Relaxed crystal structures

Ti6Ga2H (Fm-3m), relaxed in r2SCAN:
{"group": "Fm-3m", "cell": {"a": 8.04}, "sites": [["Ti", "24e", 0.2512, 0, 0], ["Ga", "8c", 0.25, 0.25, 0.25], ["H", "4a", 0, 0, 0]]}

Ti6Ga2H (P-3m1), relaxed in r2SCAN:
{"group": "P-3m1", "cell": {"a": 5.722, "c": 4.598}, "sites": [["Ti", "6i", 0.8271, 0.1729, 0.2483], ["Ga", "2d", "1/3", "2/3", 0.2515], ["H", "1a", 0, 0, 0]]}

V6Ga2H (I4/mmm), relaxed in r2SCAN:
{"group": "I4/mmm", "cell": {"a": 5.155, "c": 8.229}, "sites": [["V", "4e", 0, 0, 0.2507], ["V", "8h", 0.2563, 0.2563, 0], ["Ga", "4d", 0, 0.5, 0.25], ["H", "2a", 0, 0, 0]]}

V6Ga2H (P-4m2), relaxed in r2SCAN:
{"group": "P-4m2", "cell": {"a": 4.847, "c": 4.865}, "sites": [["V", "4j", 0.2561, 0, 0.2616], ["V", "1b", 0.5, 0.5, 0], ["V", "1c", 0.5, 0.5, 0.5], ["Ga", "2g", 0, 0.5, 0.2474], ["H", "1a", 0, 0, 0]]}

Ti6Ga2O (Fm-3m), relaxed in r2SCAN:
{"group": "Fm-3m", "cell": {"a": 8.091}, "sites": [["Ti", "24e", 0.2597, 0, 0], ["Ga", "8c", 0.25, 0.25, 0.25], ["O", "4a", 0, 0, 0]]}

V6Ga2N (I4/mmm), relaxed in r2SCAN:
{"group": "I4/mmm", "cell": {"a": 5.797, "c": 6.813}, "sites": [["V", "4e", 0, 0, 0.2848], ["V", "8h", 0.2485, 0.2485, 0], ["Ga", "4d", 0, 0.5, 0.25], ["N", "2a", 0, 0, 0]]}

V6Ga2N (P-3m1), relaxed in r2SCAN:
{"group": "P-3m1", "cell": {"a": 5.471, "c": 4.371}, "sites": [["V", "6i", 0.8347, 0.1653, 0.2705], ["Ga", "2d", "1/3", "2/3", 0.2314], ["N", "1a", 0, 0, 0]]}

Ti6Ga2O (P-3m1), relaxed in r2SCAN:
{"group": "P-3m1", "cell": {"a": 5.721, "c": 4.655}, "sites": [["Ti", "6i", 0.8295, 0.1705, 0.2642], ["Ga", "2d", "1/3", "2/3", 0.2445], ["O", "1a", 0, 0, 0]]}
